Relaxed point defects in Al4SiC4 (P63mc)

Each is one defect in a periodic cell, named by the atoms that it adds and removes. Nearby atoms may have rearranged, and its site needn't be the most stable one. Unless it was free, the lattice is the bulk crystal's, which may come from another functional.

One interstitial Cu atom (Al56C56CuSi14, charge -1), loosely relaxed in r2SCAN:
127
Lattice="-6.5521 -5.6743 0 -8.1901 2.8371 0 -1.638 2.8371 -21.687" pbc="T T T"
Al -11.468 -0.911 -19.919
Al -8.189 -0.912 -19.919
Al -13.104 1.925 -19.921
Al -9.83 1.925 -19.921
Al -6.552 1.924 -19.919
Al -3.277 1.923 -19.919
Al -8.189 4.763 -19.921
C -8.191 -2.805 -19.605
C -13.106 0.035 -19.594
C -9.829 0.033 -19.605
C -6.552 0.032 -19.595
C -11.469 2.869 -19.596
C -8.192 2.87 -19.605
C -4.916 2.87 -19.605
Si -8.193 -2.8 -17.741
Si -13.108 0.043 -17.726
Si -9.829 0.037 -17.742
Si -6.552 0.034 -17.727
Si -11.472 2.873 -17.728
Si -8.193 2.873 -17.743
Si -4.915 2.877 -17.741
C -14.745 -0.911 -17.152
C -11.457 -0.906 -17.153
C -8.19 -0.911 -17.155
C -9.819 1.926 -17.155
C -6.546 1.939 -17.155
C -3.271 1.937 -17.154
C -13.099 1.933 -17.114
Al -14.722 -0.954 -15.19
Al -11.483 -0.967 -15.194
Al -8.199 -0.89 -15.195
Al -9.795 1.928 -15.194
Al -6.58 1.911 -15.194
Al -3.23 1.908 -15.194
Al -4.909 -0.935 -15.129
C -13.102 -0.055 -14.25
C -8.194 -2.81 -14.195
C -9.833 0.005 -14.2
C -6.592 0.033 -14.244
C -3.221 0.027 -14.246
C -4.901 2.827 -14.216
C -8.188 2.85 -14.186
Al -6.589 -1.93 -13.256
Al -11.434 0.894 -13.254
Al -4.917 0.983 -13.254
Al -13.105 -1.904 -13.211
Al -9.842 -1.901 -13.212
Al -8.178 0.948 -13.219
Al -9.83 3.784 -13.218
Cu -4.913 -0.971 -11.946
C -13.094 -1.976 -11.271
C -9.827 -1.93 -11.27
C -8.237 0.924 -11.278
C -1.602 0.936 -11.277
C -6.551 -1.931 -11.249
C -11.471 0.898 -11.244
C -4.911 0.912 -11.247
Al -8.181 -2.862 -10.929
Al -9.844 -0.041 -10.93
Al -8.187 2.801 -10.917
Al -4.902 2.79 -10.924
Al -13.105 -0.147 -10.821
Al -6.646 0.025 -10.821
Al -3.177 0.013 -10.822
Al -9.825 -1.925 -9.088
Al -13.093 -1.967 -9.022
Al -6.552 -1.925 -9.046
Al -11.466 0.906 -9.048
Al -8.231 0.923 -9.021
Al -4.91 0.913 -9.048
Al -1.609 0.942 -9.022
C -11.446 -2.876 -8.725
C -8.188 -2.852 -8.724
C -13.105 -0.051 -8.731
C -9.84 -0.043 -8.723
C -6.563 -0.022 -8.734
C -3.258 -0.029 -8.734
C -8.189 2.805 -8.718
Si -11.448 -2.873 -6.861
Si -8.191 -2.857 -6.859
Si -4.911 -2.876 -6.861
Si -9.829 -0.044 -6.859
Si -6.552 -0.03 -6.862
Si -3.264 -0.035 -6.862
Si -8.186 2.805 -6.854
C -13.104 -1.928 -6.273
C -9.831 -1.927 -6.26
C -6.553 -1.923 -6.277
C -11.47 0.91 -6.278
C -8.194 0.911 -6.273
C -4.914 0.907 -6.28
C -1.64 0.914 -6.274
Al -13.107 -1.9 -4.307
Al -9.833 -1.9 -4.301
Al -6.555 -1.899 -4.308
Al -3.281 -1.901 -4.309
Al -8.196 0.937 -4.306
Al -4.919 0.937 -4.31
Al -1.642 0.939 -4.308
C -11.468 -2.839 -3.344
C -8.189 -2.837 -3.344
C -4.914 -2.837 -3.346
C -9.83 0.001 -3.343
C -6.553 0 -3.347
C -3.277 0 -3.347
C -8.19 2.839 -3.347
Al -9.826 -3.773 -2.334
Al -6.549 -3.768 -2.333
Al -11.464 -0.932 -2.332
Al -8.184 -0.933 -2.333
Al -4.912 -0.932 -2.335
Al -1.634 -0.932 -2.334
Al -6.549 1.904 -2.334
C -9.829 -3.746 -0.427
C -6.552 -3.747 -0.426
C -11.467 -0.91 -0.424
C -8.191 -0.909 -0.427
C -4.915 -0.91 -0.428
C -1.639 -0.91 -0.427
C -6.552 1.927 -0.427
Al -6.554 -5.641 -0.068
Al -11.468 -2.804 -0.071
Al -8.192 -2.803 -0.069
Al -4.917 -2.802 -0.07
Al -9.83 0.035 -0.07
Al -6.554 0.034 -0.068
Al -3.278 0.035 -0.069

One interstitial Cu atom (Al56C56CuSi14, atomic moments summing to 0.3 μB), loosely relaxed in r2SCAN:
127
Lattice="-6.5521 -5.6743 0 -8.1901 2.8371 0 -1.638 2.8371 -21.687" pbc="T T T"
Al -11.468 -0.93 -19.914
Al -8.19 -0.931 -19.913
Al -13.105 1.906 -19.918
Al -9.831 1.906 -19.916
Al -6.553 1.905 -19.914
Al -3.277 1.904 -19.913
Al -8.19 4.744 -19.915
C -8.192 -2.824 -19.603
C -13.107 0.015 -19.593
C -9.83 0.014 -19.604
C -6.552 0.013 -19.594
C -11.47 2.849 -19.595
C -8.193 2.851 -19.605
C -4.916 2.851 -19.603
Si -8.194 -2.818 -17.741
Si -13.108 0.022 -17.728
Si -9.83 0.018 -17.742
Si -6.554 0.017 -17.729
Si -11.472 2.855 -17.729
Si -8.195 2.855 -17.744
Si -4.916 2.857 -17.741
C -14.745 -0.929 -17.153
C -11.458 -0.926 -17.155
C -8.19 -0.928 -17.155
C -9.82 1.908 -17.155
C -6.548 1.92 -17.156
C -3.272 1.917 -17.155
C -13.1 1.914 -17.121
Al -14.723 -0.959 -15.196
Al -11.479 -0.971 -15.2
Al -8.2 -0.901 -15.199
Al -9.8 1.921 -15.198
Al -6.578 1.904 -15.199
Al -3.232 1.903 -15.199
Al -4.908 -0.94 -15.141
C -8.191 -2.818 -14.2
C -13.101 -0.05 -14.246
C -9.835 0 -14.204
C -6.587 0.027 -14.239
C -3.228 0.022 -14.242
C -8.188 2.846 -14.192
C -4.902 2.827 -14.215
Al -6.593 -1.926 -13.253
Al -11.428 0.9 -13.25
Al -4.915 0.995 -13.251
Al -13.106 -1.899 -13.209
Al -9.837 -1.898 -13.207
Al -8.183 0.949 -13.214
Al -9.829 3.784 -13.213
Cu -4.912 -0.953 -11.923
C -13.094 -1.959 -11.276
C -9.825 -1.91 -11.271
C -6.551 -1.909 -11.256
C -11.469 0.918 -11.25
C -8.238 0.946 -11.28
C -4.909 0.932 -11.252
C -1.599 0.959 -11.279
Al -8.18 -2.841 -10.92
Al -9.842 -0.021 -10.921
Al -8.187 2.821 -10.909
Al -4.901 2.811 -10.917
Al -13.105 -0.133 -10.821
Al -6.649 0.048 -10.82
Al -3.171 0.036 -10.821
Al -9.825 -1.906 -9.085
Al -13.091 -1.947 -9.015
Al -6.551 -1.903 -9.043
Al -11.467 0.926 -9.046
Al -8.23 0.942 -9.014
Al -4.908 0.931 -9.043
Al -1.607 0.961 -9.013
C -11.446 -2.858 -8.727
C -8.187 -2.832 -8.728
C -13.105 -0.031 -8.734
C -9.84 -0.024 -8.728
C -6.562 -0.002 -8.736
C -3.256 -0.009 -8.736
C -8.187 2.824 -8.719
Si -11.446 -2.852 -6.865
Si -4.913 -2.855 -6.866
Si -8.191 -2.843 -6.864
Si -9.83 -0.023 -6.865
Si -6.546 -0.012 -6.867
Si -3.267 -0.018 -6.867
Si -8.185 2.822 -6.856
C -13.102 -1.908 -6.28
C -9.828 -1.906 -6.267
C -6.556 -1.905 -6.282
C -11.471 0.927 -6.282
C -8.191 0.926 -6.28
C -4.912 0.929 -6.282
C -1.641 0.929 -6.279
Al -13.106 -1.896 -4.315
Al -9.832 -1.894 -4.309
Al -6.556 -1.894 -4.316
Al -3.281 -1.895 -4.316
Al -8.195 0.941 -4.315
Al -4.918 0.943 -4.316
Al -1.643 0.945 -4.315
C -4.915 -2.836 -3.351
C -6.553 0.001 -3.351
C -3.277 0 -3.351
C -8.191 2.838 -3.351
C -11.467 -2.836 -3.349
C -8.19 -2.837 -3.348
C -9.829 0.002 -3.348
Al -9.827 -3.779 -2.327
Al -6.549 -3.776 -2.327
Al -11.463 -0.937 -2.328
Al -8.185 -0.94 -2.327
Al -4.912 -0.939 -2.328
Al -1.635 -0.939 -2.327
Al -6.548 1.897 -2.328
C -9.83 -3.766 -0.426
C -6.553 -3.766 -0.425
C -11.468 -0.928 -0.426
C -8.192 -0.929 -0.426
C -4.916 -0.929 -0.426
C -1.64 -0.929 -0.426
C -6.553 1.908 -0.426
Al -6.555 -5.659 -0.062
Al -11.469 -2.821 -0.064
Al -8.193 -2.822 -0.063
Al -4.917 -2.821 -0.064
Al -9.831 0.016 -0.064
Al -6.555 0.016 -0.063
Al -3.279 0.016 -0.062

One interstitial Cu atom (Al128C128CuSi32, charge +1), relaxed in r2SCAN:
289
Lattice="13.1041 0 0 6.5521 11.3485 0 0 0 21.687" pbc="T T T"
Al 3.278 1.89 1.785
Al 6.554 1.89 1.787
Al 9.83 1.889 1.785
Al 13.106 1.89 1.787
Al 4.916 4.727 1.787
Al 8.192 4.727 1.783
Al 11.467 4.727 1.783
Al 14.744 4.727 1.787
Al 6.553 7.564 1.785
Al 9.83 7.563 1.783
Al 13.106 7.564 1.785
Al 16.382 7.565 1.784
Al 8.192 10.401 1.787
Al 11.468 10.401 1.787
Al 14.745 10.401 1.784
Al 18.019 10.401 1.784
C 1.64 2.835 2.112
C 4.915 2.835 2.112
C 8.192 2.836 2.111
C 11.466 2.836 2.111
C 3.277 5.674 2.111
C 6.554 5.672 2.111
C 9.829 5.672 2.114
C 13.104 5.672 2.111
C 4.915 8.509 2.114
C 8.191 8.508 2.111
C 11.467 8.508 2.111
C 14.743 8.509 2.114
C 6.552 11.346 2.111
C 9.829 11.347 2.112
C 13.106 11.346 2.111
C 16.381 11.346 2.114
Si 3.278 0 3.972
Si 9.83 0 3.973
Si 1.641 2.836 3.972
Si 4.915 2.836 3.972
Si 8.193 2.837 3.97
Si 11.467 2.837 3.97
Si 3.278 5.678 3.97
Si 6.555 5.674 3.97
Si 9.83 5.674 3.974
Si 13.105 5.674 3.97
Si 4.917 8.51 3.973
Si 8.192 8.509 3.97
Si 11.468 8.509 3.97
Si 14.743 8.51 3.973
Si 6.551 11.346 3.97
Si 13.11 11.346 3.97
C 3.28 1.892 4.575
C 6.559 1.89 4.56
C 9.832 1.893 4.569
C 13.105 1.89 4.56
C 4.918 4.732 4.56
C 8.193 4.729 4.571
C 11.47 4.729 4.571
C 14.745 4.732 4.56
C 6.557 7.565 4.569
C 9.832 7.566 4.571
C 13.106 7.565 4.569
C 16.384 7.568 4.571
C 8.191 10.401 4.56
C 11.473 10.401 4.56
C 14.748 10.402 4.571
C 18.02 10.402 4.571
Al 3.279 1.889 6.539
Al 6.572 1.908 6.511
Al 9.83 1.892 6.527
Al 13.089 1.908 6.511
Al 4.941 4.732 6.511
Al 8.196 4.729 6.53
Al 11.463 4.729 6.53
Al 14.719 4.732 6.511
Al 6.557 7.562 6.527
Al 9.83 7.558 6.53
Al 13.104 7.562 6.527
Al 16.382 7.567 6.529
Al 8.2 10.375 6.511
Al 11.461 10.375 6.511
Al 14.747 10.399 6.528
Al 18.018 10.399 6.529
C 4.937 2.846 7.487
C 8.196 2.835 7.516
C 11.464 2.835 7.516
C 14.723 2.847 7.487
C 6.556 5.675 7.516
C 9.83 5.671 7.52
C 13.103 5.675 7.516
C 16.382 5.684 7.501
C 4.916 8.508 7.516
C 8.19 8.504 7.516
C 11.47 8.504 7.516
C 14.744 8.509 7.516
C 9.83 11.32 7.487
C 13.116 11.339 7.501
C 16.382 11.346 7.516
C 19.648 11.34 7.501
Al 1.562 0.896 8.474
Al 4.994 0.896 8.474
Al 8.2 0.944 8.524
Al 11.46 0.944 8.524
Al 6.554 3.779 8.521
Al 9.83 3.779 8.529
Al 13.105 3.78 8.521
Al 3.277 3.871 8.474
Al 4.921 6.623 8.524
Al 8.191 6.616 8.529
Al 11.468 6.616 8.529
Al 14.738 6.623 8.524
Al 6.551 9.446 8.524
Al 13.109 9.446 8.524
Al 9.83 9.453 8.521
Al 16.382 9.454 8.527
Cu 3.278 1.888 9.818
C 1.638 0.94 10.449
C 4.916 0.938 10.449
C 8.188 0.941 10.439
C 11.47 0.941 10.439
C 3.276 3.781 10.45
C 6.593 3.802 10.436
C 9.828 3.778 10.442
C 13.064 3.801 10.436
C 4.914 6.613 10.439
C 8.191 6.615 10.442
C 11.466 6.614 10.442
C 14.744 6.612 10.439
C 9.83 9.405 10.436
C 6.555 9.455 10.439
C 13.103 9.454 10.439
C 16.381 9.452 10.438
Al 8.201 2.831 10.802
Al 11.457 2.831 10.802
Al 3.278 5.672 10.806
Al 6.557 5.68 10.802
Al 9.829 5.669 10.793
Al 13.101 5.679 10.802
Al 4.915 8.509 10.793
Al 8.185 8.499 10.802
Al 11.474 8.498 10.801
Al 14.745 8.508 10.793
Al 6.553 11.345 10.806
Al 13.107 11.343 10.806
Al 16.382 11.343 10.793
Al 5.02 2.894 10.911
Al 14.638 2.894 10.911
Al 9.83 11.222 10.91
Al 8.196 0.939 12.636
Al 11.462 0.939 12.636
Al 9.828 3.783 12.638
Al 4.916 6.622 12.636
Al 8.195 6.614 12.638
Al 11.463 6.613 12.638
Al 14.743 6.621 12.636
Al 13.109 9.45 12.636
Al 6.549 9.451 12.636
Al 16.381 9.453 12.631
Al 1.635 0.939 12.696
Al 4.919 0.939 12.696
Al 3.277 3.785 12.695
Al 6.593 3.802 12.702
Al 13.065 3.802 12.702
Al 9.829 9.406 12.701
C 4.932 2.843 12.972
C 8.204 2.826 12.974
C 11.455 2.827 12.974
C 14.727 2.843 12.972
C 3.278 5.676 12.963
C 6.554 5.686 12.974
C 9.83 5.67 12.97
C 13.106 5.685 12.974
C 4.914 8.51 12.963
C 8.179 8.5 12.974
C 11.48 8.5 12.974
C 14.746 8.509 12.963
C 6.55 11.343 12.963
C 9.83 11.325 12.973
C 13.109 11.343 12.963
C 16.382 11.342 12.963
Si 4.922 2.836 14.843
Si 8.2 2.826 14.837
Si 11.456 2.826 14.836
Si 14.735 2.837 14.843
Si 6.553 5.682 14.836
Si 9.828 5.669 14.833
Si 13.104 5.681 14.837
Si 16.381 5.682 14.831
Si 8.181 8.501 14.837
Si 11.477 8.5 14.836
Si 14.747 8.509 14.826
Si 18.015 8.509 14.826
Si 9.829 11.334 14.843
Si 13.115 11.337 14.831
Si 16.381 11.339 14.826
Si 19.646 11.338 14.831
C 1.635 0.938 15.41
C 4.916 0.938 15.41
C 8.191 0.937 15.422
C 11.463 0.937 15.422
C 3.275 3.78 15.41
C 6.553 3.779 15.417
C 9.827 3.776 15.428
C 13.101 3.778 15.417
C 4.912 6.618 15.422
C 8.189 6.614 15.428
C 11.465 6.614 15.428
C 14.743 6.617 15.422
C 9.828 9.448 15.417
C 6.548 9.451 15.422
C 13.107 9.45 15.422
C 16.379 9.451 15.419
Al 1.637 0.941 17.378
Al 4.916 0.941 17.379
Al 8.192 0.941 17.383
Al 11.465 0.941 17.383
Al 3.276 3.781 17.379
Al 6.556 3.781 17.382
Al 9.828 3.78 17.387
Al 13.101 3.781 17.382
Al 4.914 6.619 17.383
Al 8.191 6.616 17.387
Al 11.466 6.616 17.387
Al 14.743 6.619 17.383
Al 9.829 9.45 17.382
Al 6.551 9.453 17.383
Al 13.106 9.453 17.383
Al 16.381 9.454 17.38
C 1.639 2.834 18.349
C 4.915 2.834 18.349
C 9.829 11.346 18.349
C 8.19 2.834 18.357
C 11.467 2.834 18.357
C 3.277 5.67 18.354
C 6.553 5.671 18.357
C 9.829 5.671 18.361
C 13.105 5.671 18.356
C 4.914 8.509 18.357
C 8.191 8.509 18.357
C 11.467 8.509 18.357
C 14.743 8.509 18.357
C 6.554 11.346 18.354
C 13.104 11.346 18.354
C 16.381 11.345 18.357
Al 3.277 1.889 19.369
Al 6.553 1.889 19.372
Al 9.829 1.888 19.373
Al 13.105 1.889 19.372
Al 4.915 4.726 19.372
Al 8.19 4.726 19.375
Al 11.467 4.726 19.375
Al 14.743 4.726 19.372
Al 6.553 7.563 19.373
Al 9.829 7.564 19.375
Al 13.105 7.563 19.373
Al 16.381 7.564 19.373
Al 8.191 10.4 19.372
Al 11.467 10.4 19.372
Al 14.744 10.4 19.373
Al 18.018 10.4 19.373
C 3.278 1.89 21.276
C 6.554 1.891 21.278
C 9.83 1.89 21.279
C 13.107 1.891 21.278
C 4.916 4.727 21.278
C 8.192 4.727 21.281
C 11.468 4.727 21.281
C 14.744 4.727 21.279
C 6.554 7.565 21.279
C 9.83 7.565 21.281
C 13.106 7.565 21.279
C 16.382 7.565 21.279
C 8.193 10.402 21.279
C 11.468 10.402 21.278
C 14.744 10.402 21.279
C 18.021 10.402 21.279
Al 3.277 -0.001 21.636
Al 1.64 2.835 21.636
Al 4.915 2.835 21.636
Al 8.192 2.835 21.637
Al 11.468 2.835 21.637
Al 3.277 5.672 21.637
Al 6.553 5.673 21.637
Al 9.83 5.673 21.636
Al 13.106 5.673 21.637
Al 4.916 8.51 21.637
Al 8.191 8.51 21.637
Al 11.468 8.51 21.637
Al 14.743 8.51 21.637
Al 6.554 11.347 21.637
Al 13.105 11.347 21.637
Al 16.382 11.347 21.637
